Relaxed structures: Cmcm DyCl3(021) on Fm-3m PbTe(100)

4 cells of DyCl3(021) on 7 of PbTe(100), with [1-12] along [01-3]; the film is strained by −0.3% and −4.6% in the plane and +3.6% along its normal. The learned potential PET-MAD placed the film on the substrate, for up to three pairs of terminations. DFT then relaxed up to 6 Å on each side of the interface, with the rest of the substrate held and the rest of the film rigid, and the same atoms of each slab alone.

The interface (96 Cl, 32 Dy, 49 Pb and 49 Te atoms), relaxed in r2SCAN+rVV10:
226
Lattice="4.6017 9.2034 0 -13.8051 4.6017 0 0 0 57.6" pbc="T T F"
Te -6.907 2.303 7.155
Te -2.306 2.303 7.155
Te -11.509 6.905 7.155
Te -6.907 6.905 7.155
Te -2.306 6.905 7.155
Te 2.296 6.905 7.155
Te -6.907 11.506 7.155
Pb -0.006 0.011 7.305
Pb -9.209 4.613 7.305
Pb -4.607 4.613 7.305
Pb -0.006 4.613 7.305
Pb -9.209 9.214 7.305
Pb -4.607 9.214 7.305
Pb -0.006 9.214 7.305
Pb -6.9 2.302 10.277
Pb -2.298 2.302 10.277
Pb -11.501 6.903 10.277
Pb -6.9 6.903 10.277
Pb -2.298 6.903 10.277
Pb 2.304 6.903 10.277
Pb -6.9 11.505 10.277
Te -9.204 4.597 10.377
Te -4.602 4.597 10.377
Te 0 4.597 10.377
Te -9.204 9.199 10.377
Te -4.602 9.199 10.377
Te 0 9.199 10.377
Te -9.204 13.801 10.377
Pb 0 0 13.67
Te -6.902 2.301 13.67
Te -2.301 2.301 13.67
Pb -9.203 4.602 13.67
Pb -4.602 4.602 13.67
Pb 0 4.602 13.67
Te -11.504 6.902 13.67
Te -6.902 6.902 13.67
Te -2.301 6.902 13.67
Te 2.301 6.902 13.67
Pb -9.203 9.203 13.67
Pb -4.602 9.203 13.67
Pb 0 9.203 13.67
Te -6.902 11.504 13.67
Te 0 0 16.924
Pb -6.902 2.301 16.924
Pb -2.301 2.301 16.924
Te -9.203 4.602 16.924
Te -4.602 4.602 16.924
Te 0 4.602 16.924
Pb -11.504 6.902 16.924
Pb -6.902 6.902 16.924
Pb -2.301 6.902 16.924
Pb 2.301 6.902 16.924
Te -9.203 9.203 16.924
Te -4.602 9.203 16.924
Te 0 9.203 16.924
Pb -6.902 11.504 16.924
Pb 0 0 20.178
Te -6.902 2.301 20.178
Te -2.301 2.301 20.178
Pb -9.203 4.602 20.178
Pb -4.602 4.602 20.178
Pb 0 4.602 20.178
Te -11.504 6.902 20.178
Te -6.902 6.902 20.178
Te -2.301 6.902 20.178
Te 2.301 6.902 20.178
Pb -9.203 9.203 20.178
Pb -4.602 9.203 20.178
Pb 0 9.203 20.178
Te -6.902 11.504 20.178
Pb -6.894 2.298 23.53
Te -9.194 4.598 23.46
Te -4.588 4.595 23.468
Te 0.002 4.582 23.47
Pb 2.305 6.878 23.529
Te -9.198 9.177 23.463
Te -4.586 9.188 23.464
Te 0.01 9.188 23.47
Pb -6.898 11.492 23.48
Te -9.206 13.791 23.461
Pb -2.3 2.286 23.568
Pb -11.506 6.885 23.57
Pb -6.891 6.893 23.575
Pb -2.289 6.892 23.573
Pb -9.211 4.591 26.526
Pb -4.6 4.606 26.535
Pb -0.009 4.585 26.541
Pb -9.215 9.19 26.529
Pb -4.607 9.223 26.529
Pb -0.009 9.207 26.538
Pb 4.591 9.186 26.529
Te -6.898 11.495 26.534
Te -6.894 2.316 26.627
Te 2.312 6.848 26.64
Te -2.297 2.279 26.702
Te -11.502 6.88 26.712
Te -6.885 6.894 26.715
Te -2.287 6.887 26.714
Cl -8.806 12.07 29.649
Cl 1.443 8.651 29.72
Cl -1.974 9.61 29.74
Cl -5.31 10.793 29.707
Cl 0.604 5.725 31.039
Cl -9.755 9.224 30.987
Cl -2.892 6.817 31.232
Dy 2.922 7.045 31.219
Cl -6.352 8.029 31.159
Dy -7.418 10.483 31.276
Dy -0.555 8.107 31.366
Dy -3.992 9.244 31.403
Cl -0.789 0.569 31.826
Cl -11.12 3.999 31.827
Cl -4.267 1.688 31.88
Cl -7.685 2.812 31.879
Cl 1.397 8.064 33.236
Cl -9.005 11.546 33.195
Cl -2.078 9.223 33.315
Cl -5.568 10.403 33.273
Cl -10.383 6.421 33.646
Cl -0.032 2.974 33.652
Cl -3.483 4.118 33.665
Cl -6.933 5.265 33.656
Dy -2.37 1.614 33.825
Dy -9.27 3.912 33.834
Dy -12.722 5.072 33.806
Dy -5.821 2.758 33.858
Cl -0.998 6.051 34.626
Cl -4.454 7.201 34.628
Cl -7.903 8.348 34.631
Cl -11.35 9.499 34.629
Cl 3.635 9.219 35.372
Cl 0.191 10.362 35.405
Cl -3.288 11.524 35.411
Cl -6.745 12.68 35.376
Dy 0.397 4.445 36.186
Dy -3.054 5.595 36.186
Dy -6.505 6.746 36.186
Dy -9.957 7.896 36.186
Cl -1.922 3.086 36.339
Cl -5.373 4.236 36.339
Cl -8.825 5.386 36.339
Cl -12.276 6.537 36.339
Cl 1.215 7.152 36.831
Cl -2.236 8.303 36.831
Cl -5.688 9.453 36.831
Cl -9.139 10.603 36.831
Cl -1.213 5.497 38.174
Cl -4.664 6.648 38.174
Cl -8.115 7.798 38.174
Cl -11.567 8.948 38.174
Cl 1.923 9.564 38.666
Cl -1.528 10.715 38.666
Cl -4.979 11.865 38.666
Cl -8.431 13.015 38.666
Dy 3.056 7.054 38.819
Dy -0.395 8.205 38.819
Dy -3.846 9.355 38.819
Dy -7.297 10.506 38.819
Cl -0.209 2.279 39.649
Cl -3.66 3.429 39.649
Cl -7.111 4.58 39.649
Cl -10.563 5.73 39.649
Cl 0.995 6.596 40.37
Cl -2.456 7.747 40.37
Cl -5.907 8.897 40.37
Cl -9.358 10.047 40.37
Dy -2.269 1.823 41.201
Dy -5.72 2.973 41.201
Dy -9.171 4.123 41.201
Dy -12.623 5.274 41.201
Cl 3.465 8.516 41.354
Cl 0.014 9.667 41.354
Cl -3.438 10.817 41.354
Cl -6.889 11.968 41.354
Cl -1.451 4.53 41.846
Cl -4.903 5.68 41.846
Cl -8.354 6.831 41.846
Cl -11.805 7.981 41.846
Cl -0.428 1.724 43.188
Cl -3.879 2.875 43.188
Cl -7.33 4.025 43.188
Cl -10.782 5.176 43.188
Cl 2.708 5.792 43.68
Cl -0.743 6.942 43.68
Cl -4.194 8.092 43.68
Cl -7.645 9.243 43.68
Dy 0.39 4.432 43.833
Dy -3.061 5.582 43.833
Dy -6.512 6.733 43.833
Dy -9.963 7.883 43.833
Cl 1.767 8.876 44.659
Cl -1.684 10.027 44.659
Cl -5.136 11.177 44.659
Cl -8.587 12.328 44.659
Cl -1.661 3.993 45.392
Cl -5.113 5.143 45.392
Cl -8.564 6.293 45.392
Cl -12.015 7.444 45.392
Dy 3.164 7.293 46.222
Dy -0.288 8.443 46.222
Dy -3.739 9.594 46.222
Dy -7.19 10.744 46.222
Cl 0.828 5.939 46.391
Cl -2.623 7.089 46.391
Cl -6.074 8.24 46.391
Cl -9.525 9.39 46.391
Cl -0.567 0.809 46.816
Cl -4.018 1.959 46.816
Cl -7.47 3.109 46.816
Cl -10.921 4.26 46.816
Cl 1.579 8.356 48.221
Cl -1.872 9.506 48.221
Cl -5.323 10.657 48.221
Cl -8.775 11.807 48.221
Dy -2.117 1.911 48.764
Dy -5.568 3.062 48.764
Dy -9.019 4.212 48.764
Dy -12.471 5.363 48.764
Cl 0.225 3.194 48.897
Cl -3.226 4.345 48.897
Cl -6.678 5.495 48.897
Cl -10.129 6.646 48.897
Cl -0.692 0.424 50.437
Cl -4.143 1.574 50.437
Cl -7.594 2.724 50.437
Cl -11.045 3.875 50.437

The strained slab of Cmcm DyCl3(021) alone (96 Cl and 32 Dy atoms), relaxed in r2SCAN+rVV10:
128
Lattice="4.6017 9.2034 0 -13.8051 4.6017 0 0 0 34.56" pbc="T T F"
Cl 1.48 8.474 6.856
Cl -1.965 9.631 6.854
Cl -5.425 10.782 6.854
Cl -8.872 11.925 6.856
Cl 0.568 5.709 8.415
Cl -2.884 6.865 8.403
Cl -6.333 8.011 8.405
Cl -9.789 9.159 8.41
Dy 2.908 7 8.531
Dy -0.545 8.146 8.532
Dy -3.993 9.306 8.523
Dy -7.449 10.444 8.533
Cl -0.788 0.552 9.069
Cl -4.24 1.706 9.07
Cl -7.69 2.859 9.067
Cl -11.144 4.008 9.072
Cl 1.359 8.102 10.48
Cl -2.093 9.253 10.474
Cl -5.541 10.402 10.476
Cl -8.994 11.552 10.48
Cl -0.037 2.971 10.897
Cl -3.488 4.123 10.899
Cl -6.94 5.274 10.897
Cl -10.391 6.424 10.9
Dy -2.375 1.617 11.066
Dy -5.825 2.774 11.065
Dy -9.278 3.921 11.065
Dy -12.728 5.073 11.067
Cl 2.453 4.92 11.897
Cl -0.997 6.072 11.897
Cl -4.448 7.221 11.898
Cl -7.9 8.372 11.897
Cl 3.626 9.239 12.632
Cl 0.173 10.391 12.631
Cl -3.277 11.54 12.628
Cl -6.729 12.69 12.63
Dy 0.404 4.481 13.456
Dy -3.048 5.632 13.456
Dy -6.499 6.782 13.456
Dy -9.95 7.933 13.456
Cl -1.916 3.122 13.609
Cl -5.367 4.273 13.609
Cl -8.818 5.423 13.609
Cl -12.269 6.574 13.609
Cl 1.221 7.189 14.101
Cl -2.23 8.339 14.101
Cl -5.681 9.49 14.101
Cl -9.133 10.64 14.101
Cl -1.207 5.534 15.443
Cl -4.658 6.684 15.443
Cl -8.109 7.835 15.443
Cl -11.56 8.985 15.443
Cl 1.93 9.601 15.935
Cl -1.522 10.751 15.935
Cl -4.973 11.902 15.935
Cl -8.424 13.052 15.935
Dy 3.063 7.091 16.088
Dy -0.388 8.241 16.088
Dy -3.84 9.392 16.088
Dy -7.291 10.542 16.088
Cl -0.202 2.315 16.918
Cl -3.654 3.466 16.918
Cl -7.105 4.616 16.918
Cl -10.556 5.767 16.918
Cl 1.002 6.633 17.639
Cl -2.45 7.783 17.639
Cl -5.901 8.934 17.639
Cl -9.352 10.084 17.639
Dy -2.262 1.859 18.47
Dy -5.714 3.01 18.47
Dy -9.165 4.16 18.47
Dy -12.616 5.31 18.47
Cl 3.471 8.553 18.624
Cl 0.02 9.703 18.624
Cl -3.431 10.854 18.624
Cl -6.883 12.004 18.624
Cl -1.445 4.566 19.115
Cl -4.896 5.717 19.115
Cl -8.348 6.867 19.115
Cl -11.799 8.018 19.115
Cl -0.421 1.761 20.458
Cl -3.873 2.911 20.458
Cl -7.324 4.062 20.458
Cl -10.775 5.212 20.458
Cl 2.715 5.828 20.95
Cl -0.737 6.979 20.95
Cl -4.188 8.129 20.95
Cl -7.639 9.279 20.95
Dy 0.397 4.469 21.103
Dy -3.054 5.619 21.103
Dy -6.506 6.769 21.103
Dy -9.957 7.92 21.103
Cl 1.773 8.913 21.929
Cl -1.678 10.063 21.929
Cl -5.129 11.214 21.929
Cl -8.58 12.364 21.929
Cl -1.655 4.029 22.662
Cl -5.106 5.18 22.662
Cl -8.558 6.33 22.662
Cl -12.009 7.481 22.662
Dy 3.17 7.33 23.491
Dy -0.281 8.48 23.491
Dy -3.732 9.63 23.491
Dy -7.184 10.781 23.491
Cl 0.835 5.976 23.66
Cl -2.617 7.126 23.66
Cl -6.068 8.276 23.66
Cl -9.519 9.427 23.66
Cl -0.56 0.845 24.086
Cl -4.012 1.996 24.086
Cl -7.463 3.146 24.086
Cl -10.914 4.296 24.086
Cl 1.586 8.393 25.491
Cl -1.866 9.543 25.491
Cl -5.317 10.693 25.491
Cl -8.768 11.844 25.491
Dy -2.111 1.948 26.034
Dy -5.562 3.098 26.034
Dy -9.013 4.249 26.034
Dy -12.464 5.399 26.034
Cl 0.231 3.231 26.167
Cl -3.22 4.381 26.167
Cl -6.671 5.532 26.167
Cl -10.123 6.682 26.167
Cl -0.685 0.46 27.706
Cl -4.136 1.611 27.706
Cl -7.588 2.761 27.706
Cl -11.039 3.912 27.706

The interface (96 Cl, 32 Dy, 49 Pb and 49 Te atoms), relaxed in r2SCAN+rVV10:
226
Lattice="4.6017 9.2034 0 -13.8051 4.6017 0 0 0 57.6" pbc="T T F"
Te -6.907 2.303 7.185
Te -2.306 2.303 7.185
Te -11.509 6.905 7.185
Te -6.907 6.905 7.185
Te -2.306 6.905 7.185
Te 2.296 6.905 7.185
Te -6.907 11.506 7.185
Pb -0.006 0.011 7.335
Pb -9.209 4.613 7.335
Pb -4.607 4.613 7.335
Pb -0.006 4.613 7.335
Pb -9.209 9.214 7.335
Pb -4.607 9.214 7.335
Pb -0.006 9.214 7.335
Pb -6.9 2.302 10.307
Pb -2.298 2.302 10.307
Pb -11.501 6.903 10.307
Pb -6.9 6.903 10.307
Pb -2.298 6.903 10.307
Pb 2.304 6.903 10.307
Pb -6.9 11.505 10.307
Te -9.204 4.597 10.407
Te -4.602 4.597 10.407
Te 0 4.597 10.407
Te -9.204 9.199 10.407
Te -4.602 9.199 10.407
Te 0 9.199 10.407
Te -9.204 13.801 10.407
Pb 0 0 13.7
Te -6.902 2.301 13.7
Te -2.301 2.301 13.7
Pb -9.203 4.602 13.7
Pb -4.602 4.602 13.7
Pb 0 4.602 13.7
Te -11.504 6.902 13.7
Te -6.902 6.902 13.7
Te -2.301 6.902 13.7
Te 2.301 6.902 13.7
Pb -9.203 9.203 13.7
Pb -4.602 9.203 13.7
Pb 0 9.203 13.7
Te -6.902 11.504 13.7
Te 0 0 16.954
Pb -6.902 2.301 16.954
Pb -2.301 2.301 16.954
Te -9.203 4.602 16.954
Te -4.602 4.602 16.954
Te 0 4.602 16.954
Pb -11.504 6.902 16.954
Pb -6.902 6.902 16.954
Pb -2.301 6.902 16.954
Pb 2.301 6.902 16.954
Te -9.203 9.203 16.954
Te -4.602 9.203 16.954
Te 0 9.203 16.954
Pb -6.902 11.504 16.954
Pb 0 0 20.208
Te -6.902 2.301 20.208
Te -2.301 2.301 20.208
Pb -9.203 4.602 20.208
Pb -4.602 4.602 20.208
Pb 0 4.602 20.208
Te -11.504 6.902 20.208
Te -6.902 6.902 20.208
Te -2.301 6.902 20.208
Te 2.301 6.902 20.208
Pb -9.203 9.203 20.208
Pb -4.602 9.203 20.208
Pb 0 9.203 20.208
Te -6.902 11.504 20.208
Te -0.008 0.007 23.492
Te -9.209 4.606 23.498
Te -4.617 4.59 23.501
Te -0.014 4.585 23.488
Pb 2.292 6.892 23.509
Te -9.202 9.199 23.497
Te -4.614 9.202 23.505
Te -0.019 9.2 23.487
Pb -2.316 2.289 23.607
Pb -11.505 6.902 23.603
Pb -6.904 6.899 23.603
Pb -2.312 6.886 23.565
Pb -6.906 11.511 23.561
Pb -2.316 11.496 23.597
Pb -9.193 4.6 26.569
Pb -4.606 4.575 26.571
Pb 0.002 4.582 26.556
Te 2.289 6.885 26.558
Pb -9.197 9.204 26.567
Pb -4.597 9.18 26.579
Pb -0.001 9.153 26.553
Pb -9.198 13.788 26.554
Te -11.511 6.903 26.747
Te -6.908 6.908 26.739
Te -2.313 6.869 26.664
Te -6.912 11.545 26.672
Te -2.317 11.508 26.736
Te -2.322 2.285 26.751
Cl 0.775 7.781 29.706
Cl -2.59 8.911 29.729
Cl -9.566 11.096 29.677
Cl -6.051 9.793 29.783
Cl -9.735 3.66 30.818
Cl -13.19 4.829 30.833
Cl -2.824 1.436 30.979
Cl -6.269 2.597 31.005
Dy -7.46 11.567 31.241
Dy 2.894 8.156 31.306
Dy -0.559 9.342 31.394
Dy -4.012 10.455 31.357
Cl -0.282 3.446 31.944
Cl -10.641 6.89 31.936
Cl -3.738 4.603 31.961
Cl -7.209 5.747 31.953
Cl 0.865 7.705 32.94
Cl -9.492 11.17 32.897
Cl -2.617 8.869 32.975
Cl -6.08 10.063 32.961
Dy -2.342 3.018 33.518
Dy -5.803 4.171 33.521
Dy -9.249 5.345 33.539
Dy -12.69 6.488 33.521
Cl -11.584 3.985 33.619
Cl -1.2 0.504 33.671
Cl -4.678 1.655 33.74
Cl -8.165 2.833 33.695
Cl 1.934 4.538 34.202
Cl -1.519 5.685 34.205
Cl -4.983 6.839 34.204
Cl -8.432 7.991 34.205
Cl -0.499 2.895 35.515
Cl -3.948 4.057 35.515
Cl -7.401 5.202 35.525
Cl -10.86 6.343 35.525
Cl 2.666 6.97 36.032
Cl -0.785 8.12 36.032
Cl -4.236 9.27 36.032
Cl -7.688 10.421 36.032
Dy 0.348 5.61 36.185
Dy -3.103 6.761 36.185
Dy -6.555 7.911 36.185
Dy -10.006 9.061 36.185
Cl 1.684 10.038 37.015
Cl -1.767 11.188 37.015
Cl -5.218 12.339 37.015
Cl -8.669 13.489 37.015
Cl 1.738 4.002 37.736
Cl -1.713 5.152 37.736
Cl -5.164 6.302 37.736
Cl -8.616 7.453 37.736
Dy 3.076 8.431 38.567
Dy -0.376 9.582 38.567
Dy -3.827 10.732 38.567
Dy -7.278 11.883 38.567
Cl 0.756 7.072 38.721
Cl -2.695 8.223 38.721
Cl -6.146 9.373 38.721
Cl -9.597 10.523 38.721
Cl -0.709 1.935 39.212
Cl -4.16 3.086 39.212
Cl -7.611 4.236 39.212
Cl -11.062 5.386 39.212
Cl 1.465 9.483 40.555
Cl -1.986 10.634 40.555
Cl -5.437 11.784 40.555
Cl -8.888 12.935 40.555
Cl 0 4.347 41.047
Cl -3.451 5.498 41.047
Cl -6.903 6.648 41.047
Cl -10.354 7.798 41.047
Dy -2.318 2.988 41.2
Dy -5.769 4.138 41.2
Dy -9.221 5.289 41.2
Dy -12.672 6.439 41.2
Cl 2.47 6.265 42.03
Cl -0.982 7.415 42.03
Cl -4.433 8.566 42.03
Cl -7.884 9.716 42.03
Cl -0.928 1.379 42.751
Cl -4.379 2.53 42.751
Cl -7.83 3.68 42.751
Cl -11.282 4.83 42.751
Dy 0.41 5.809 43.582
Dy -3.042 6.959 43.582
Dy -6.493 8.11 43.582
Dy -9.944 9.26 43.582
Cl 1.542 3.299 43.735
Cl -1.91 4.45 43.735
Cl -5.361 5.6 43.735
Cl -8.812 6.751 43.735
Cl 1.227 8.516 44.227
Cl -2.224 9.667 44.227
Cl -5.675 10.817 44.227
Cl -9.127 11.967 44.227
Cl 2.259 5.705 45.56
Cl -1.192 6.856 45.56
Cl -4.643 8.006 45.56
Cl -8.095 9.157 45.56
Cl -2.607 1.721 46.096
Cl -6.058 2.872 46.096
Cl -9.509 4.022 46.096
Cl -12.96 5.173 46.096
Dy 3.094 8.403 46.228
Dy -0.358 9.554 46.228
Dy -3.809 10.704 46.228
Dy -7.26 11.855 46.228
Cl -0.058 3.735 47.108
Cl -3.51 4.886 47.108
Cl -6.961 6.036 47.108
Cl -10.412 7.187 47.108
Cl 1.025 7.937 47.766
Cl -2.426 9.088 47.766
Cl -5.877 10.238 47.766
Cl -9.329 11.389 47.766
Dy -2.156 3.164 48.607
Dy -5.607 4.314 48.607
Dy -9.059 5.465 48.607
Dy -12.51 6.615 48.607
Cl -1.049 0.675 48.829
Cl -4.501 1.825 48.829
Cl -7.952 2.975 48.829
Cl -11.403 4.126 48.829
Cl -0.159 3.404 50.374
Cl -3.61 4.555 50.374
Cl -7.062 5.705 50.374
Cl -10.513 6.855 50.374

The strained slab of Cmcm DyCl3(021) alone (96 Cl and 32 Dy atoms), relaxed in r2SCAN+rVV10:
128
Lattice="4.6017 9.2034 0 -13.8051 4.6017 0 0 0 34.56" pbc="T T F"
Cl 0.905 8.043 6.813
Cl -2.547 9.195 6.813
Cl -5.998 10.346 6.813
Cl -9.449 11.495 6.814
Cl -2.804 1.574 8.343
Cl -6.256 2.725 8.343
Cl -9.708 3.875 8.344
Cl -13.159 5.025 8.344
Dy 2.902 8.289 8.567
Dy -0.549 9.44 8.566
Dy -4.001 10.591 8.566
Dy -7.452 11.741 8.567
Cl -0.283 3.517 9.394
Cl -3.734 4.668 9.394
Cl -7.185 5.818 9.394
Cl -10.637 6.969 9.395
Cl 0.805 7.717 10.075
Cl -2.646 8.867 10.075
Cl -6.097 10.017 10.075
Cl -9.548 11.168 10.076
Dy -2.358 3.04 10.925
Dy -5.809 4.191 10.925
Dy -9.26 5.341 10.925
Dy -12.711 6.491 10.925
Cl -1.257 0.515 11.052
Cl -4.708 1.666 11.052
Cl -8.158 2.817 11.052
Cl -11.61 3.966 11.052
Cl 1.937 4.582 11.618
Cl -1.515 5.733 11.618
Cl -4.966 6.883 11.618
Cl -8.417 8.034 11.618
Cl -0.502 2.916 12.912
Cl -3.953 4.067 12.912
Cl -7.404 5.217 12.912
Cl -10.856 6.368 12.912
Cl 2.677 7.014 13.431
Cl -0.774 8.165 13.431
Cl -4.226 9.315 13.431
Cl -7.677 10.466 13.431
Dy 0.359 5.655 13.583
Dy -3.092 6.805 13.583
Dy -6.544 7.956 13.583
Dy -9.995 9.106 13.583
Cl 1.695 10.083 14.414
Cl -1.756 11.233 14.414
Cl -5.207 12.383 14.414
Cl -8.659 13.534 14.414
Cl 1.749 4.046 15.134
Cl -1.702 5.197 15.134
Cl -5.153 6.347 15.134
Cl -8.605 7.498 15.134
Dy 3.087 8.476 15.966
Dy -0.365 9.627 15.966
Dy -3.816 10.777 15.966
Dy -7.267 11.927 15.966
Cl 0.767 7.117 16.119
Cl -2.684 8.267 16.119
Cl -6.135 9.418 16.119
Cl -9.586 10.568 16.119
Cl -0.698 1.98 16.611
Cl -4.149 3.131 16.611
Cl -7.6 4.281 16.611
Cl -11.052 5.431 16.611
Cl 1.476 9.528 17.953
Cl -1.975 10.679 17.953
Cl -5.426 11.829 17.953
Cl -8.877 12.98 17.953
Cl 0.011 4.392 18.445
Cl -3.44 5.543 18.445
Cl -6.892 6.693 18.445
Cl -10.343 7.843 18.445
Dy -2.307 3.033 18.598
Dy -5.758 4.183 18.598
Dy -9.21 5.333 18.598
Dy -12.661 6.484 18.598
Cl 2.481 6.31 19.428
Cl -0.971 7.46 19.428
Cl -4.422 8.611 19.428
Cl -7.873 9.761 19.428
Cl -0.917 1.424 20.149
Cl -4.368 2.575 20.149
Cl -7.82 3.725 20.149
Cl -11.271 4.875 20.149
Dy 0.421 5.854 20.98
Dy -3.031 7.004 20.98
Dy -6.482 8.155 20.98
Dy -9.933 9.305 20.98
Cl 1.553 3.344 21.134
Cl -1.899 4.495 21.134
Cl -5.35 5.645 21.134
Cl -8.801 6.795 21.134
Cl 1.238 8.561 21.625
Cl -2.213 9.711 21.625
Cl -5.665 10.862 21.625
Cl -9.116 12.012 21.625
Cl 2.27 5.75 22.958
Cl -1.181 6.901 22.958
Cl -4.632 8.051 22.958
Cl -8.084 9.202 22.958
Cl -2.596 1.766 23.495
Cl -6.047 2.917 23.495
Cl -9.498 4.067 23.495
Cl -12.95 5.217 23.495
Dy 3.104 8.448 23.627
Dy -0.347 9.599 23.627
Dy -3.798 10.749 23.627
Dy -7.249 11.9 23.627
Cl -0.047 3.78 24.506
Cl -3.499 4.931 24.506
Cl -6.95 6.081 24.506
Cl -10.401 7.231 24.506
Cl 1.036 7.982 25.165
Cl -2.415 9.133 25.165
Cl -5.866 10.283 25.165
Cl -9.318 11.433 25.165
Dy -2.145 3.209 26.005
Dy -5.596 4.359 26.005
Dy -9.048 5.509 26.005
Dy -12.499 6.66 26.005
Cl -1.038 0.72 26.228
Cl -4.49 1.87 26.228
Cl -7.941 3.02 26.228
Cl -11.392 4.171 26.228
Cl -0.148 3.449 27.772
Cl -3.599 4.599 27.772
Cl -7.051 5.75 27.772
Cl -10.502 6.9 27.772
